Relaxed surfaces of NiAs (P63/mmc)

Miller indices refer to the conventional cell with roughly a = 3.6 Å, c = 5.0 Å. A slab's termination, or an adsorbate's site, needn't be the most stable one. Unless it was free, the lattice is the bulk crystal's, which may come from another functional.

A (10-10) slab (20 As and 20 Ni atoms), relaxed in r2SCAN:
40
Lattice="5.014 0 0 0 7.2054 0 0 0 28.5401" pbc="T T F"
As 3.476 3.595 7.109
As 4.034 7.198 7.109
Ni 2.546 1.543 8.187
Ni 4.964 2.045 8.187
Ni 4.964 5.145 8.187
Ni 2.546 5.648 8.187
As 1.513 3.595 8.943
As 0.984 7.198 8.943
As 3.755 1.794 10.187
As 3.755 5.397 10.187
Ni 0.022 3.595 11.097
Ni 2.474 7.198 11.097
Ni 2.516 3.595 11.21
Ni 4.994 7.198 11.21
As 1.248 1.794 12.176
As 1.248 5.397 12.176
As 3.809 3.595 13.212
As 3.701 7.198 13.212
Ni 2.502 1.794 14.253
Ni 5.009 1.794 14.253
Ni 2.502 5.397 14.253
Ni 5.009 5.397 14.253
As 1.302 3.595 15.294
As 1.194 7.198 15.294
As 3.755 1.794 16.33
As 3.755 5.397 16.33
Ni 0.009 3.595 17.295
Ni 2.487 7.198 17.295
Ni 2.529 3.595 17.408
Ni 4.981 7.198 17.408
As 1.248 1.794 18.318
As 1.248 5.397 18.318
As 4.02 3.595 19.562
As 3.491 7.198 19.562
Ni 0.039 1.543 20.319
Ni 2.457 2.045 20.319
Ni 2.457 5.145 20.319
Ni 0.039 5.648 20.319
As 0.969 3.595 21.397
As 1.527 7.198 21.397

A (20-21) slab (28 As and 28 Ni atoms), relaxed in r2SCAN with the first 18 atoms held:
56
Lattice="7.2054 0 0 1.8013 10.5022 0 0 0 24.2829" pbc="T T F"
Ni 1.801 1.467 10.714
Ni 5.404 1.467 10.714
As 1.801 10.463 11.335
As 5.404 10.463 11.335
Ni 1.801 3.861 11.459
Ni 5.404 3.861 11.459
As 3.603 7.76 11.583
As 7.205 7.76 11.583
Ni 1.801 6.255 12.204
Ni 5.404 6.255 12.204
As 3.603 4.749 12.824
As 7.205 4.749 12.824
Ni 1.801 8.648 12.948
Ni 5.404 8.648 12.948
As 1.801 2.046 13.072
As 5.404 2.046 13.072
Ni 3.603 0.54 13.693
Ni 7.205 0.54 13.693
As 1.798 3.689 7.115
As 5.401 4.367 7.218
As 1.801 1.182 7.437
As 5.408 0.699 7.624
Ni 4.005 2.58 7.747
Ni 6.804 2.586 7.746
Ni 3.419 4.783 8.583
Ni 7.381 4.792 8.584
As 1.823 8.605 8.604
As 5.381 8.641 8.591
Ni 0.115 0.511 8.974
Ni 3.488 0.505 8.978
Ni 3.663 7.151 9.342
Ni 7.148 7.188 9.329
As 5.409 5.594 9.711
As 1.795 5.8 9.857
As 3.605 2.886 10.031
As 7.203 2.887 10.03
Ni 7.218 9.538 10.009
Ni 3.591 9.491 10.059
As 3.6 9.589 14.245
As 7.208 9.581 14.241
Ni 3.577 2.972 14.515
Ni 7.231 2.97 14.514
As 1.801 6.866 14.686
As 5.405 6.893 14.683
Ni 3.617 5.41 15.028
Ni 7.192 5.409 15.028
As 1.802 4.05 15.788
As 5.404 4.004 15.771
Ni 3.594 7.84 15.839
Ni 7.213 7.839 15.845
As 3.599 1.127 16.066
As 7.209 1.123 16.068
Ni 3.606 10.209 16.435
Ni 7.202 10.217 16.423
As 1.799 8.744 17.153
As 5.406 8.731 17.151

A (10-11) slab (24 As and 24 Ni atoms), relaxed in r2SCAN:
48
Lattice="6.1741 0 0 -2.1022 6.8919 0 0 0 29.8742" pbc="T T F"
As 1.462 6.22 7.747
As 2.731 2.709 7.992
As -1.179 5.158 8.362
As -0.127 1.985 8.459
Ni 0.835 4.077 8.453
Ni 1.78 0.558 8.624
Ni 3.431 6.705 8.677
Ni 3.943 1.444 9.593
Ni 3 4.451 9.638
As 0.934 4.021 10.769
As 2.089 0.662 10.863
Ni -0.059 1.788 10.932
Ni -1.119 5.375 10.855
As 2.913 6.518 11.045
As 4.087 3.138 11.215
Ni 1.938 2.503 12.345
Ni 0.914 5.894 12.279
As -0.116 1.833 13.396
As -1.153 5.311 13.363
Ni 4.001 3.107 13.62
Ni 2.949 6.544 13.6
As 2.992 0.903 13.838
As 1.939 4.368 13.843
Ni 0.917 0.271 14.946
Ni -0.131 3.735 14.928
As 3.968 3.103 16.036
As 2.919 6.53 16.032
Ni 2.959 0.9 16.254
Ni 1.908 4.354 16.274
As 0.902 2.173 16.478
As -0.163 5.587 16.511
Ni 5.022 1.504 17.529
Ni 3.944 5.004 17.595
As 2.873 0.868 18.659
As 1.945 4.38 18.829
Ni 0.845 2.218 18.942
As 4.872 3.344 19.011
Ni -0.197 5.523 19.019
As 3.924 6.878 19.105
Ni 1.858 6.447 20.236
Ni 3.017 2.562 20.281
Ni 1.427 4.194 21.197
Ni -0.994 3.448 21.25
As 0.913 2.021 21.415
Ni 4.023 6.821 21.422
As -0.137 5.741 21.512
As 4.229 1.297 21.882
As 3.395 4.678 22.127

A (10-12) slab (14 As and 14 Ni atoms), relaxed in r2SCAN:
28
Lattice="3.6027 0 0 0 8.0049 0 0 0 26.3571" pbc="T T F"
As 1.801 7.74 6.957
Ni 0 1.268 7.433
As 1.801 2.98 7.396
Ni 1.801 5.35 7.615
As 0 5.577 8.997
Ni 0 3.159 9.127
Ni 1.801 7.226 9.295
As 0 0.77 9.649
As 1.801 3.08 10.79
Ni 0 4.658 11.216
Ni 1.801 0.681 11.29
As 1.801 6.28 11.556
As 0 0.7 12.898
Ni 1.801 2.279 13.179
Ni 0 6.281 13.179
As 0 3.858 13.459
As 1.801 6.283 14.801
Ni 1.801 3.876 15.067
Ni 0 7.904 15.141
As 1.801 1.478 15.567
As 0 3.787 16.708
Ni 1.801 5.337 17.062
Ni 0 1.399 17.23
As 0 6.985 17.361
Ni 1.801 7.212 18.742
Ni 0 3.289 18.924
As 1.801 1.577 18.961
As 1.801 4.823 19.4

A (11-22) slab (28 As and 28 Ni atoms), relaxed in r2SCAN with the first 20 atoms held:
56
Lattice="6.1741 0 0 0 12.4801 0 0 0 24.2201" pbc="T T F"
As 5.09 4.16 10.647
As 2.003 5.2 10.647
As 5.09 10.4 10.647
As 2.003 11.44 10.647
Ni 6.108 0 11.379
Ni 3.021 3.12 11.379
Ni 6.108 6.24 11.379
Ni 3.021 9.36 11.379
As 4.039 1.04 12.11
As 0.952 2.08 12.11
As 4.039 7.28 12.11
As 0.952 8.32 12.11
Ni 1.97 0 12.842
Ni 5.057 3.12 12.842
Ni 1.97 6.24 12.842
Ni 5.057 9.36 12.842
As 2.988 4.16 13.573
As 6.075 5.2 13.573
As 2.988 10.4 13.573
As 6.075 11.44 13.573
As 4.262 5.507 7.646
As 1.006 4.332 7.687
As 1.153 10.077 7.651
As 4.076 11.245 7.696
Ni 5.238 3.321 8.388
Ni 2.14 12.273 8.395
Ni 1.933 6.288 8.563
Ni 5.017 9.296 8.568
As 0.16 1.278 8.769
As 3.252 1.834 8.753
As 5.958 7.14 8.829
Ni 2.968 4.032 8.877
As 2.877 8.436 8.873
Ni 6.042 11.559 8.86
Ni 4.037 0.007 10.017
Ni 0.952 3.104 10.023
Ni 4.051 6.201 9.998
Ni 0.967 9.417 9.994
Ni 0.948 3.138 14.218
Ni 4.048 6.242 14.226
Ni 0.947 9.382 14.179
Ni 4.026 12.447 14.176
As 5.178 1.89 15.276
As 2.112 7.446 15.257
Ni 3.047 2.829 15.541
As 5.256 8.618 15.532
As 2.168 0.708 15.554
Ni 5.29 4.137 15.576
Ni 2.285 5.218 15.641
Ni 6.169 6.494 15.552
Ni 3.061 9.532 15.723
Ni 6.143 12.289 15.728
As 0.847 10.23 16.455
As 3.936 11.581 16.458
As 1.105 3.617 16.678
As 4.245 5.76 16.723

A (11-24) slab (20 As and 20 Ni atoms), relaxed in r2SCAN:
40
Lattice="6.24 0 0 0 8.7783 0 0 0 23.2401" pbc="T T F"
As 5.429 1.904 6.865
As 0.811 6.294 6.865
Ni 5.898 4.164 7.267
Ni 0.342 8.553 7.267
As 2.224 0.805 8.029
Ni 3.556 2.791 8.02
As 4.017 5.194 8.029
Ni 2.684 7.181 8.02
As 1.153 3.485 8.834
As 5.087 7.874 8.834
Ni 6.185 1.401 9.111
Ni 0.055 5.791 9.111
Ni 3.062 4.338 10.073
Ni 3.178 8.727 10.073
As 4.2 2.172 10.181
As 2.04 6.561 10.181
As 1.043 0.632 11.052
Ni 0.128 2.909 11.051
As 5.197 5.021 11.052
Ni 6.112 7.298 11.051
Ni 2.992 1.34 12.189
As 2.077 3.618 12.188
Ni 3.248 5.729 12.189
As 4.163 8.007 12.188
As 5.16 2.077 13.059
As 1.08 6.467 13.059
Ni 6.182 4.3 13.167
Ni 0.058 8.689 13.167
Ni 3.175 2.848 14.129
Ni 3.065 7.237 14.129
As 1.967 0.765 14.406
As 4.273 5.154 14.406
Ni 5.804 1.458 15.22
As 0.897 3.444 15.211
Ni 0.436 5.847 15.22
As 5.344 7.833 15.211
Ni 3.462 0.085 15.973
Ni 2.778 4.475 15.973
As 3.931 2.345 16.375
As 2.309 6.734 16.375

A (10-11) slab (36 As and 36 Ni atoms), relaxed in r2SCAN with the first 27 atoms held:
72
Lattice="6.1741 0 0 3.0208 10.3378 0 0 0 29.8742" pbc="T T F"
Ni 1.97 2.484 12.288
Ni 7.093 5.93 12.288
Ni 6.042 9.376 12.288
As 6.075 1.853 13.392
As 5.024 5.299 13.392
As 3.972 8.745 13.392
Ni 4.006 3.105 13.613
Ni 2.954 6.551 13.613
Ni 8.077 9.997 13.613
As 2.988 0.911 13.833
As 1.937 4.357 13.833
As 7.06 7.803 13.833
Ni 0.919 0.28 14.937
Ni 6.042 3.726 14.937
Ni 4.99 7.172 14.937
As 3.972 3.095 16.041
As 2.921 6.541 16.041
As 8.044 9.987 16.041
Ni 2.954 0.901 16.262
Ni 1.903 4.347 16.262
Ni 7.026 7.793 16.262
As 0.885 2.153 16.482
As 6.008 5.599 16.482
As 4.957 9.045 16.482
Ni 4.99 1.522 17.586
Ni 3.939 4.968 17.586
Ni 2.888 8.414 17.586
As 4.284 8.849 7.539
As 2.96 2.807 8.047
As 1.867 6.281 8.039
As 7.071 9.625 7.979
Ni 2.131 0.597 8.407
As 6.199 1.969 8.364
As 5.086 5.22 8.395
Ni 6.103 7.519 8.365
Ni 7.126 4.103 8.496
Ni 3.838 7.066 8.991
Ni 2.964 10.095 9.002
Ni 4.111 1.337 9.601
Ni 3.063 4.652 9.633
Ni 7.955 8.101 9.819
As 2.042 0.599 10.702
As 5.932 7.482 10.696
As 7.171 4.068 10.771
Ni 6.174 1.875 10.877
Ni 5.09 5.278 10.928
Ni 3.951 8.767 11.037
As 4.065 3.109 11.153
As 2.942 6.551 11.19
As 8.088 10.036 11.187
As 2.95 0.859 18.739
As 1.773 4.347 18.651
As 7.017 7.762 18.752
Ni 5.946 5.63 18.906
Ni 0.906 2.117 19.01
As 3.827 6.816 19.047
As 4.927 3.393 19.119
Ni 4.9 8.982 19.098
As 9.05 10.28 19.061
Ni 7.092 9.614 20.201
Ni 1.908 6.047 20.341
Ni 2.805 3.254 20.367
Ni 2.402 0.853 21.033
As 5.849 5.592 21.306
Ni 4.033 7.148 21.272
Ni 3.162 9.942 21.298
Ni 5.056 3.331 21.401
As 0.937 2.423 21.575
As 8.053 8.038 21.769
As 5.287 9.008 21.777
As 4.54 1.079 21.953
As 3.3 4.894 21.974
